Relaxed structures: amorphous SiO2/HfO2 with an oxide layer of 75% W and 25% Mg

Each slab has the added oxide between SiO2 below and HfO2 above. Learned potentials melted, quenched and relaxed it. DFT then relaxed only its middle, for up to 12 steps.

A slab (Hf24Mg2O116Si24W6), relaxed in r2SCAN:
172
Lattice="10.5 0 0 0 10.5 0 0 0 30" pbc="T T F"
O 3.003 5.303 5.136
O 2.218 7.992 5.169
O 0.328 6.162 5.369
O 0.389 10.054 5.406
O 3.007 0.001 5.699
O 3.948 2.685 5.69
Si 1.937 6.441 5.674
O 8.006 0.011 5.827
O 5.602 4.932 5.916
O 9.13 8.247 5.895
Si 1.809 9.397 5.931
Si 4.059 4.326 5.982
O 8.254 5.712 6.134
Si 9.542 6.713 6.247
Si 9.46 9.825 6.19
Si 3.913 1.186 6.408
O 5.473 0.71 6.564
Si 6.841 5.403 6.913
Si 6.946 0.243 7.07
O 2.064 6.485 7.299
O 3.537 4.511 7.463
O 1.465 8.93 7.494
O 6.519 6.773 7.737
O 9.767 10.467 7.68
O 10.076 6.903 7.774
O 3.166 1.264 7.854
O 6.835 9.361 7.94
O 7.665 1.368 8.022
O 7.048 4.171 7.969
Si 1.074 7.456 8.134
Si 9.141 1.09 8.696
O 3.832 7.158 8.662
Si 3.764 5.532 8.755
Si 6.793 7.977 8.796
O 10.055 2.446 8.932
O 4.95 2.727 9.144
Si 3.4 2.173 9.167
O 2.031 3.035 9.202
Si 6.103 3.89 9.29
O 5.208 5.22 9.414
O 1.146 7.231 9.735
O 8.062 7.657 9.72
O 3.303 9.472 9.713
Si 4.106 8.113 9.928
O 5.685 8.29 9.928
Si 0.623 3.093 9.987
O 2.767 5.248 9.975
O 9.071 0.22 10.063
O 0.289 4.67 10.28
O 3.249 1.362 10.538
O 7.024 3.794 10.629
Si 1.386 5.825 10.554
O 1.077 10.123 10.888
Si 2.688 10.407 10.874
Si 9.963 10.039 11.238
Si 8.277 7.509 11.326
O 0.673 2.344 11.421
O 3.684 7.568 11.39
O 8.45 5.907 11.602
O 9.532 8.509 11.582
Si 7.313 4.758 11.925
O 1.604 6.177 12.13
O 5.926 5.591 12.247
O 7.053 7.923 12.34
O 3.386 10.157 12.324
O 9.672 0.492 12.506
Si 2.71 7.249 12.66
Si 0.261 1.639 12.847
O 7.705 3.938 13.246
O 1.879 8.471 13.332
W 5.744 7.057 13.427
O 1.476 0.818 13.559
Si 2.415 10 13.629
O 3.868 6.702 13.686
O 10.232 2.761 13.83
O 5.469 8.829 14.185
O 4.47 1.649 14.351
O 6.824 0.662 14.723
O 2.607 3.967 14.7
O 6.559 6.355 14.723
Hf 8.805 3.574 14.849
O 10.028 9.448 14.934
O 3.204 10.041 15.029
W 5.291 10.452 15.027
O 9.937 5.053 15.338
W 3.674 2.818 15.491
Mg 1.607 5.361 15.746
O 1.019 7.263 15.837
O 8.983 1.857 16.041
W 10.359 8.498 16.317
O 5.065 3.499 16.423
O 3.484 5.821 16.51
O 2.72 1.84 16.562
O 8.934 7.425 16.747
O 5.242 10.346 16.784
O 7.924 4.297 16.998
O 5.695 7.647 17.074
Mg 2.735 10.345 17.115
O 3.108 8.412 17.226
Hf 9.467 5.545 17.269
O 8.112 9.874 17.4
O 0.843 4.737 17.468
O 0.696 9.604 17.534
W 8.641 1.07 17.588
W 4.077 7.032 17.647
Hf 6.144 3.788 18.13
O 7.34 2.015 18.349
O 10.044 1.244 18.63
Hf 6.477 8.861 18.583
O 5.547 5.561 18.704
O 2.588 0.502 18.982
O 10.157 6.412 19.016
O 2.875 6.338 19.075
O 4.999 2.575 19.27
Hf 1.317 4.95 19.414
O 4.633 8.22 19.437
O 7.41 7.477 19.564
Hf 0.735 10.314 19.693
O 6.586 10.411 19.708
O 10.231 3.772 19.942
O 2.552 3.59 19.961
O 9.566 9.271 20.119
O 7.164 3.961 20.155
Hf 3.103 1.806 20.407
O 1.493 8.586 20.418
Hf 6.403 1.663 20.483
Hf 6.535 5.968 20.47
Hf 3.172 7.485 20.692
Hf 10.048 7.492 20.67
O 1.34 0.992 21.192
O 8.314 1.697 21.192
O 1.288 6.188 21.188
O 4.716 0.999 21.315
Hf 8.991 3.599 21.281
O 8.502 5.869 21.288
O 4.725 6.215 21.281
O 3.022 2.308 22.883
O 6.519 2.308 22.879
O 10.02 2.31 22.88
O 3.023 7.555 22.866
O 6.526 7.559 22.865
O 10.029 7.556 22.864
O 3.026 5.026 23.066
O 6.524 5.029 23.058
O 10.024 5.028 23.064
O 3.024 10.28 23.07
O 6.523 10.282 23.074
O 10.026 10.282 23.068
Hf 1.276 6.143 23.346
Hf 4.775 6.145 23.345
Hf 8.275 6.146 23.344
Hf 1.274 0.896 23.362
Hf 4.773 0.897 23.366
Hf 8.275 0.897 23.363
Hf 3.025 3.561 24.464
Hf 6.524 3.564 24.459
Hf 10.023 3.562 24.462
Hf 3.024 8.804 24.454
Hf 6.525 8.806 24.456
Hf 10.026 8.805 24.452
O 1.27 2.263 24.837
O 4.775 2.266 24.84
O 8.272 2.268 24.835
O 1.274 7.507 24.822
O 4.778 7.512 24.817
O 8.277 7.513 24.817
O 1.274 4.705 24.88
O 4.776 4.71 24.88
O 8.271 4.712 24.878
O 1.274 9.949 24.884
O 4.771 9.953 24.889
O 8.277 9.954 24.884

A slab (Hf24Mg2O116Si24W6), relaxed in r2SCAN:
172
Lattice="10.5 0 0 0 10.5 0 0 0 30" pbc="T T F"
O 7.656 1.917 5.329
O 2.867 2.865 5.293
O 5.545 3.432 5.26
O 0.218 3.483 5.255
O 0.972 0.906 5.391
O 0.403 8.743 5.448
O 8.999 10.304 5.448
O 10.279 6.094 5.566
O 8.203 4.44 5.664
Si 1.363 2.436 5.782
Si 7.058 3.302 5.876
Si 9.795 4.607 6.015
O 2.228 7.192 5.978
Si 0.024 10.211 5.97
Si 4.264 2.882 6.139
Si 7.805 0.562 6.193
Si 0.621 7.326 6.189
O 6.435 10.212 6.189
O 4.045 9.175 6.438
O 4.459 1.349 6.668
Si 3.308 7.849 6.987
Si 5.028 10.358 6.971
O 4.31 6.599 7.277
O 1.403 2.57 7.403
O 6.815 3.069 7.447
O 4.238 3.925 7.397
O 10.083 4.404 7.627
O 0.079 10.281 7.607
O 8.265 0.832 7.738
O 2.075 5.135 7.808
O 0.199 7.421 7.773
Si 3.682 5.298 8.03
Si 1.043 3.939 8.203
O 2.537 8.238 8.376
O 5.268 10.115 8.551
Si 9.358 0.05 8.659
Si 7.156 3.587 8.955
Si 1.15 7.724 9.019
O 7.092 5.223 9.171
O 8.591 9.22 9.192
O 8.639 3.108 9.452
O 3.987 5.491 9.597
O 1.199 3.585 9.737
O 9.813 0.904 9.947
O 1.264 6.425 9.991
O 0.637 8.892 9.988
O 6.117 2.997 10.073
O 4.564 8.088 10.055
Si 5.1 9.61 10.1
Si 9.141 2.181 10.694
Si 7.16 5.787 10.72
Si 4.362 6.627 10.693
Si 8.063 8.793 10.666
O 8.014 7.164 10.751
O 6.581 9.503 10.834
O 3.959 -0.001 10.934
Si 1.238 3.305 11.313
O 5.728 6.173 11.381
O 7.865 1.891 11.638
O 2.331 2.117 11.598
Si 6.731 3.083 11.615
O 7.615 4.522 11.637
Si 1.624 6.311 11.573
Si 0.361 8.965 11.582
O 10.268 2.777 11.69
O 9.251 9.22 11.746
O 3.185 6.681 11.798
Si 2.75 0.565 11.889
O 1.444 4.759 12.047
O 1.407 10.135 12.046
O 0.752 7.514 12.276
O 5.696 2.994 12.78
O 3.328 0.563 13.449
O 8.037 0.283 14.464
Mg 5.543 3.72 14.465
O 4 7.896 14.517
O 4.218 5.167 14.892
O 7.122 5.231 14.92
O 1.705 2.2 15.047
W 2.91 1.024 15.172
O 4.505 2.116 15.385
O 1.826 6.326 15.698
W 3.761 6.687 15.671
O 2.03 10.086 15.763
W 7.502 0.854 15.972
O 6.773 2.582 16.01
O 9.739 5.243 16.297
O 5.983 0.081 16.452
W 7.174 5.878 16.529
O 5.507 6.534 16.683
O 8.117 7.346 17.025
W 0.696 5.769 17.058
Mg 1.601 8.848 17.113
W 5.14 2.138 17.248
O 8.73 0.496 17.263
O 3.621 0.993 17.28
O 4.576 3.814 17.317
O 3.295 7.688 17.29
O 1.613 4.207 17.42
O 0.216 7.539 17.556
O 7.423 4.546 17.712
O 6.556 1.791 18.529
Hf 2.956 4.091 18.942
O 9.992 5.656 18.944
O 1.966 6.059 18.917
Hf 8.919 7.664 18.913
O 1.852 2.189 19.041
O 2.031 9.382 18.97
O 9.905 9.482 19.101
O 4.314 2.361 19.195
O 4.419 5.753 19.229
O 4.534 9.417 19.205
Hf 8.527 0.491 19.326
O 9.438 2.408 19.258
Hf 3.427 7.601 19.325
Hf 3.145 0.579 19.407
Hf 8.582 4.247 19.404
O 7.457 9.064 19.421
O 7.562 6.285 19.79
Hf 0.59 2.333 20.583
Hf 5.796 2.306 20.603
O 7.047 3.892 20.586
O 1.824 4.124 20.644
Hf 5.828 5.662 20.636
Hf 0.779 5.907 20.628
Hf 0.736 9.339 20.625
Hf 5.903 9.474 20.613
O 7.086 0.704 20.79
O 1.82 0.568 20.939
O 2.013 7.632 20.874
O 9.894 7.567 20.921
O 4.944 7.585 21.004
O 4.537 0.607 21.076
O 9.814 0.579 21.054
O 4.612 4.024 21.146
O 9.836 4.199 21.098
O 0.519 2.339 22.741
O 5.768 2.338 22.739
O 0.521 5.84 22.742
O 5.771 5.84 22.741
O 0.52 9.339 22.741
O 5.77 9.338 22.742
O 3.241 2.337 22.935
O 8.492 2.337 22.935
O 3.241 5.835 22.936
O 8.492 5.836 22.936
O 3.242 9.334 22.936
O 8.492 9.336 22.936
Hf 4.355 0.586 23.224
Hf 9.605 0.586 23.223
Hf 4.355 4.085 23.224
Hf 9.607 4.085 23.224
Hf 4.357 7.586 23.226
Hf 9.606 7.587 23.225
Hf 1.77 2.335 24.325
Hf 7.019 2.334 24.325
Hf 1.77 5.834 24.327
Hf 7.02 5.834 24.326
Hf 1.77 9.333 24.326
Hf 7.02 9.334 24.325
O 0.474 0.588 24.698
O 2.915 0.584 24.747
O 5.723 0.59 24.697
O 8.165 0.584 24.747
O 0.473 4.088 24.699
O 5.724 4.088 24.696
O 8.166 4.084 24.749
O 0.473 7.59 24.701
O 2.915 7.582 24.749
O 5.723 7.589 24.7
O 8.165 7.584 24.748
O 2.916 4.085 24.75

A slab (Hf24Mg2O116Si24W6), relaxed in r2SCAN:
172
Lattice="10.5 0 0 0 10.5 0 0 0 30" pbc="T T F"
O 1.528 5.65 5.251
O 10.086 7.745 5.351
O 7.409 8.107 5.439
O 4.692 8.739 5.392
O 2.846 0.21 5.5
O 0.362 1.265 5.526
O 2.357 2.89 5.453
O 3.949 4.829 5.876
Si 0.961 7.053 5.933
O 2.122 8.178 5.871
O 8.904 10.155 5.92
Si 1.901 1.433 6.014
Si 2.369 4.428 6.006
Si 8.849 8.543 6.072
Si 3.306 9.261 6.098
O 8.444 2.309 6.152
O 6.804 4.389 6.165
Si 5.981 8.136 6.202
Si 9.491 1.085 6.372
Si 5.364 5.053 6.646
O 5.612 6.641 6.686
Si 8.04 3.655 6.975
O 9.398 4.539 7.227
O 0.579 6.617 7.45
O 1.598 4.3 7.462
O 6.166 9.104 7.51
O 1.927 1.31 7.647
O 8.875 8.168 7.646
O 3.611 9.394 7.698
O 9.86 1.13 7.959
Si 0.256 5.11 7.965
O 5.057 4.369 8.077
O 7.438 3.297 8.452
Si 4.966 9.235 8.589
Si 0.757 1.27 8.764
Si 6.107 3.866 9.187
Si 8.756 8.506 9.26
O 4.843 7.863 9.441
O 1.045 10.359 9.527
O 0.146 5.13 9.563
O 5.149 10.447 9.636
O 8.4 10.019 9.726
O 0.844 2.416 9.855
O 6.703 5.132 9.948
O 10.198 8.14 9.919
O 7.717 7.508 10.034
O 5.247 2.894 10.131
O 2.248 7.97 10.052
Si 0.995 8.986 10.344
O 4 5.797 10.773
Si 7.436 6.173 10.882
W 3.767 7.477 10.96
O 8.381 1.932 11.119
Si 10.385 5.223 11.136
Si 8.225 0.36 11.155
Si 5.261 10.411 11.279
Si 1.252 2.617 11.409
O 2.784 3.106 11.446
O 8.832 5.52 11.431
Si 4.385 2.784 11.501
O 6.788 10.4 11.744
O 4.597 9.019 11.77
O 4.504 1.212 11.899
O 0.15 3.769 11.871
O 0.85 6.227 11.908
O 1.151 9.327 11.912
O 6.442 6.25 12.176
O 9.302 10.262 12.243
O 0.969 1.367 12.361
O 5.04 3.848 12.525
Mg 8.72 3.046 12.626
O 3.032 7.303 12.719
Si 0.311 10.435 12.764
Si 6.07 4.938 13.105
Si 1.659 6.666 13.242
O 7.429 4.192 13.606
O 0.736 7.719 14.025
O 9.488 2.212 14.233
O 1.928 5.454 14.295
O 0.45 10.192 14.364
O 5.578 5.497 14.556
O 1.158 3.341 15.406
W 0.749 8.784 15.607
W 6.955 4.856 15.707
O 8.056 6.266 15.713
W 9.923 2.778 15.849
O 5.782 3.087 15.966
O 8.256 3.582 16.126
W 1.452 5.135 16.106
O 1.075 6.899 16.305
O 2.156 9.363 16.385
O 3.571 1.509 16.467
O 9.841 8.869 16.706
O 10.012 1.412 16.878
O 10.355 4.622 16.97
O 2.869 4.889 17.105
O 6.205 0.522 17.218
W 5.067 1.941 17.164
O 6.264 5.264 17.27
Mg 8.489 7.444 17.27
O 4.931 3.285 18.603
O 8.049 8.767 18.701
O 8.315 6.164 18.841
O 4.638 8.849 18.917
O 1.184 0.763 19.011
O 4.492 0.868 18.958
O 1.184 3.55 19.005
O 8.195 3.619 18.988
O 1.166 6.042 19.029
O 1.17 8.804 18.965
O 8.218 0.753 19.095
Hf 6.417 10.046 19.15
O 4.644 5.886 19.203
Hf 9.95 10.072 19.22
Hf 9.969 4.707 19.294
Hf 2.846 4.831 19.296
Hf 6.482 4.777 19.282
Hf 2.866 9.95 19.306
Hf 1.201 2.141 20.476
Hf 4.694 2.141 20.526
Hf 8.187 2.183 20.493
Hf 1.135 7.431 20.49
Hf 8.151 7.447 20.466
Hf 4.673 7.454 20.475
O 3.046 3.313 20.634
O 9.836 8.6 20.634
O 6.377 3.307 20.726
O 6.435 8.559 20.664
O 9.938 3.278 20.759
O 2.917 8.547 20.759
O 6.354 0.747 20.871
O 9.973 0.761 20.925
O 6.547 6.029 20.908
O 9.897 6.024 20.925
O 2.925 0.745 20.952
O 2.836 6.044 20.961
O 1.169 1.92 22.61
O 4.67 1.918 22.612
O 8.172 1.921 22.611
O 1.172 7.168 22.609
O 4.671 7.168 22.607
O 8.171 7.171 22.609
O 1.175 4.642 22.805
O 4.673 4.642 22.806
O 8.173 4.643 22.805
O 1.177 9.893 22.807
O 4.673 9.892 22.807
O 8.173 9.894 22.806
Hf 2.926 0.507 23.097
Hf 6.423 0.507 23.096
Hf 9.925 0.507 23.094
Hf 2.924 5.757 23.093
Hf 6.423 5.757 23.093
Hf 9.924 5.757 23.092
Hf 1.174 3.17 24.194
Hf 4.673 3.172 24.196
Hf 8.174 3.172 24.194
Hf 1.175 8.42 24.194
Hf 4.673 8.419 24.194
Hf 8.172 8.421 24.193
O 2.921 1.879 24.566
O 6.423 1.878 24.566
O 9.924 1.875 24.566
O 2.924 4.32 24.623
O 6.424 4.319 24.62
O 9.924 4.316 24.617
O 2.925 7.128 24.563
O 6.422 7.127 24.564
O 9.922 7.125 24.564
O 2.924 9.569 24.625
O 6.423 9.568 24.622
O 9.924 9.565 24.617

A slab (Hf24Mg2O116Si24W6), relaxed in r2SCAN:
172
Lattice="10.5 0 0 0 10.5 0 0 0 30" pbc="T T F"
O 2.196 9.582 5.188
O 3.457 1.497 5.327
O 4.907 9.695 5.346
O 2.229 6.995 5.473
O 3.56 4.339 5.57
O 10.252 8.343 5.703
Si 3.481 10.419 5.758
Si 1.383 8.343 5.906
O 7.583 8.795 5.958
Si 2.72 5.62 6.236
Si 3.714 2.834 6.257
Si 6.082 9.27 6.423
O 9.355 0.16 6.543
O 10.402 2.577 6.467
O 1.267 4.969 6.557
Si 9.071 9.065 6.614
O 5.261 2.635 6.777
O 6.335 0.138 7.238
Si 0.986 3.529 7.231
Si 9.438 1.567 7.323
O 5.471 8.047 7.286
O 2.467 2.821 7.354
O 3.37 10.364 7.398
O 7.912 2.169 7.476
O 3.667 6.087 7.483
O 1.453 8.596 7.512
Si 6.341 1.71 7.593
O 9.073 8.654 8.202
Si 4.519 7.212 8.295
Si 2.511 9.425 8.416
O 0.241 3.894 8.605
O 10.253 1.353 8.717
O 9.43 6.233 8.943
O 3.45 8.221 9.006
O 5.856 1.892 9.171
O 1.938 0.028 9.437
O 5.331 6.454 9.439
Si 0.051 5.2 9.5
Si 9.071 7.68 9.501
O 1.472 5.932 9.859
Si 0.618 0.837 9.982
O 7.757 7.653 10.475
O 5.467 4.116 10.551
O 10.19 7.813 10.644
Si 5.539 2.498 10.653
O 9.904 4.535 10.79
Si 5.092 5.655 10.828
O 0.039 10.193 10.942
O 0.736 2.088 10.995
O 4.103 2.126 11.341
Si 2.04 6.45 11.313
O 3.591 5.956 11.399
O 1.935 8.087 11.585
O 6.652 1.95 11.699
Si 0.451 8.803 11.653
O 6.183 6.211 11.89
Si 7.637 6.916 11.927
Si 10.102 5.023 12.299
O 1.038 5.793 12.427
O 8.818 5.975 12.5
O 8.287 0.087 12.578
Si 0.551 2.367 12.609
Si 3.44 1.991 12.813
Si 6.888 0.84 12.872
O 3.104 0.408 12.994
O 2.058 2.79 12.995
O 5.685 10.277 12.98
O 10.123 3.621 13.092
O 10.337 8.98 13.137
O 7.556 7.94 13.234
O 0.02 1.102 13.417
Si 9.529 10.336 13.612
W 4.005 9.555 13.952
O 4.272 2.619 14.08
O 4.936 7.795 14.164
O 7.188 1.694 14.29
O 2.578 8.716 14.41
O 6.711 5.559 14.54
W 6.588 7.24 14.642
O 2.623 4.824 15.11
O 8.931 10.232 15.106
O 4.52 10.335 15.391
O 1.249 0.156 15.665
W 3.799 3.499 15.719
O 0.284 5.91 15.713
W 7.786 1.438 16.048
O 5.19 4.357 16.117
O 7.116 7.739 16.28
W 1.695 5.65 16.642
O 9.369 1.955 16.704
Mg 8.499 9.103 16.689
O 6.979 10.46 16.739
O 3.679 1.984 16.803
O 6.747 2.512 16.986
O 2.619 7.159 16.963
O 10.387 8.503 17.045
W 1.297 9.73 17.079
Mg 4.915 0.029 17.254
O 2.731 4.133 17.369
O 3.067 9.614 17.544
O 0.743 0.453 18.323
O 0.823 5.706 18.35
O 4.998 6.521 18.74
O 5.002 1.196 18.812
Hf 3.308 2.548 18.829
O 8.354 6.368 18.802
O 8.381 8.87 18.761
O 5.157 9.046 18.753
O 8.251 1.076 18.875
O 8.395 3.606 18.881
O 4.979 3.716 18.924
Hf 3.406 7.813 18.877
Hf 9.944 2.255 18.998
O 1.304 3.055 19.056
Hf 10.053 7.505 19.104
O 1.4 8.495 19.085
Hf 6.669 2.411 19.21
Hf 6.707 7.547 19.18
O 2.943 0.885 20.14
O 2.942 6.151 20.11
Hf 1.321 4.786 20.265
Hf 4.801 5.119 20.322
Hf 1.331 10.159 20.349
Hf 8.4 4.988 20.358
Hf 8.351 10.233 20.355
Hf 4.886 10.334 20.363
O 10.171 0.879 20.534
O 10.212 6.122 20.576
O 6.618 6.156 20.638
O 6.607 0.913 20.705
O 3.159 3.683 20.746
O 3.291 8.89 20.726
O 10.059 3.593 20.78
O 6.675 3.651 20.833
O 10.035 8.831 20.759
O 6.663 8.853 20.788
O 1.38 10.019 22.442
O 4.876 10.018 22.442
O 8.379 10.019 22.444
O 1.38 4.771 22.46
O 4.879 4.77 22.461
O 8.381 4.772 22.46
O 1.38 7.493 22.643
O 4.881 7.494 22.645
O 8.381 7.493 22.644
O 1.381 2.248 22.651
O 4.884 2.246 22.65
O 8.383 2.248 22.652
Hf 3.133 3.362 22.946
Hf 6.632 3.362 22.947
Hf 10.132 3.364 22.946
Hf 3.131 8.611 22.927
Hf 6.631 8.61 22.926
Hf 10.131 8.609 22.927
Hf 1.382 0.773 24.03
Hf 4.882 0.772 24.029
Hf 8.383 0.773 24.031
Hf 1.38 6.029 24.04
Hf 4.88 6.03 24.04
Hf 8.38 6.03 24.041
O 3.129 4.738 24.415
O 6.631 4.738 24.415
O 10.129 4.738 24.416
O 3.132 9.985 24.395
O 6.63 9.984 24.393
O 10.134 9.983 24.395
O 3.132 1.923 24.466
O 6.634 1.922 24.469
O 10.132 1.922 24.468
O 3.13 7.179 24.46
O 6.63 7.18 24.462
O 10.13 7.179 24.462

A slab (Hf24Mg2O116Si24W6), relaxed in r2SCAN:
172
Lattice="10.5 0 0 0 10.5 0 0 0 30" pbc="T T F"
O 2.8 1.732 5.192
O 3.78 4.45 5.286
O 2.109 9.531 5.425
O 5.702 6.305 5.54
O 2.849 6.98 5.617
Si 4.111 5.93 5.936
Si 3.501 2.99 5.975
O 8.087 7.658 6.011
Si 2.239 0.499 6.123
O 0.204 7.961 6.323
Si 1.842 8.138 6.266
O 8.111 5.045 6.413
Si 7.133 6.383 6.413
O 0.777 1.049 6.55
O 4.866 2.257 6.465
O 9.102 10.183 6.528
O 8.94 2.442 6.838
Si 9.228 8.556 6.78
Si 9.775 1.052 7.137
O 2.535 3.349 7.239
O 3.264 0.193 7.404
Si 8.142 3.76 7.438
O 4.159 5.885 7.56
O 6.579 3.515 7.716
O 2.259 8.384 7.835
Si 5.511 2.351 7.939
O 6.653 6.576 7.955
O 4.837 8.443 7.969
Si 3.508 9.333 8.298
Si 5.133 6.892 8.403
O 8.918 8.432 8.371
O 6.283 1.079 8.585
O 9.939 0.973 8.757
Si 2.794 3.078 8.808
O 8.663 4.085 8.949
O 4.367 2.756 9.008
O 2.478 4.533 9.421
Si 9.211 9.857 9.37
O 1.876 1.942 9.506
O 3.53 9.784 9.863
O 4.855 6.631 9.95
O 7.876 10.424 10.081
Si 6.774 1.118 10.154
Si 8.816 3.554 10.468
O 9.996 9.128 10.605
O 7.54 2.546 10.724
O 10.095 2.621 10.697
Si 1.09 2.139 10.916
Si 2.131 4.773 10.955
O 0.83 5.688 10.999
O 5.639 1.113 11.244
O 7.751 7.806 11.331
Si 4.219 6.651 11.431
Si 3.916 9.423 11.408
O 1.889 3.344 11.648
O 8.962 4.752 11.568
O 3.258 7.93 11.648
O 5.498 9.077 11.563
O 3.396 5.332 11.766
Si 9.199 8.396 11.841
O 1.151 0.929 11.969
Si 10.249 5.565 12.214
Si 6.437 7.96 12.242
O 5.502 6.629 12.438
O 9.907 7.113 12.506
Mg 6.448 2.18 12.645
O 3.38 10.381 12.602
O 8.931 9.508 12.983
Si 2.212 0.822 13.209
O 0.493 4.833 13.459
O 2.654 2.225 13.843
O 7.186 3.424 13.849
O 6.852 8.329 13.753
O 6.586 0.635 13.907
W 7.666 9.886 14.424
O 1.371 0.127 14.484
Hf 1.856 3.945 14.632
O 3.452 5.311 14.608
O 4.48 7.955 14.897
O 9.159 0.392 14.957
O 6.51 5.71 14.966
O 0.301 2.504 15.243
Si 7.146 4.167 15.223
O 10.492 7.115 15.201
W 4.791 6.318 15.254
W 0.262 0.755 15.823
O 8.499 4.306 16.116
O 7.211 9.442 16.097
O 3.395 3.166 16.292
O 6.038 3.495 16.25
O 1.093 4.588 16.364
O 10.47 9.411 16.667
W 0.029 7.628 16.81
Hf 10.084 3.604 17.016
O 9.312 1.598 17.149
O 4.76 6.279 17.052
O 1.449 1.051 17.156
O 5.121 1.08 17.192
W 4.715 2.779 17.357
O 1.663 7.132 17.424
O 8.89 6.974 17.531
Mg 6.048 9.848 17.595
O 5.576 3.917 18.773
O 7.247 0.217 18.919
O 3.459 2.484 18.865
O 0.172 2.663 18.91
O 10.147 5.093 18.851
O 3.148 10.278 18.919
Hf 5.165 6.298 19.027
Hf 8.96 1.223 19.1
O 3.337 5.195 19.123
O 7.22 5.797 19.147
O 6.1 8.276 19.072
Hf 1.836 1.236 19.206
O 0.038 10.494 19.16
O 0.008 7.6 19.267
W 8.88 6.471 19.406
Hf 1.947 6.652 19.445
O 3.735 7.586 19.614
O 8.487 2.874 20.247
Hf 3.57 3.737 20.531
O 8.512 7.965 20.5
Hf 6.957 9.461 20.467
Hf 6.672 3.822 20.562
Hf 0.051 3.883 20.562
Hf -0.001 9.175 20.639
Hf 3.401 9.335 20.569
O 1.792 2.752 20.786
O 1.722 8.092 20.892
O 8.762 0.035 21.026
O 1.502 5.325 20.969
O 5.269 5.387 20.982
O 8.966 5.408 21.008
O 1.701 0.087 21.055
O 5.233 2.682 21.052
O 5.203 10.214 21.059
O 3.463 4.144 22.692
O 6.963 4.143 22.694
O 10.462 4.144 22.695
O 3.463 9.392 22.692
O 6.962 9.393 22.693
O 10.461 9.394 22.692
O 3.463 1.419 22.888
O 6.963 1.42 22.89
O 10.462 1.421 22.889
O 3.463 6.67 22.89
O 6.964 6.67 22.889
O 10.464 6.672 22.886
Hf 1.712 0.308 23.174
Hf 5.213 0.307 23.177
Hf 8.711 0.309 23.177
Hf 1.712 5.558 23.177
Hf 5.213 5.558 23.177
Hf 8.713 5.557 23.177
Hf 3.463 2.893 24.275
Hf 6.963 2.895 24.277
Hf 10.463 2.893 24.277
Hf 3.463 8.144 24.277
Hf 6.964 8.142 24.276
Hf 10.463 8.143 24.275
O 1.716 4.188 24.649
O 1.711 9.438 24.648
O 5.212 9.438 24.65
O 8.711 9.438 24.649
O 1.712 1.747 24.7
O 5.213 1.747 24.701
O 8.713 1.749 24.702
O 5.209 4.188 24.65
O 8.71 4.189 24.651
O 1.712 6.997 24.702
O 5.214 6.997 24.701
O 8.715 6.997 24.702
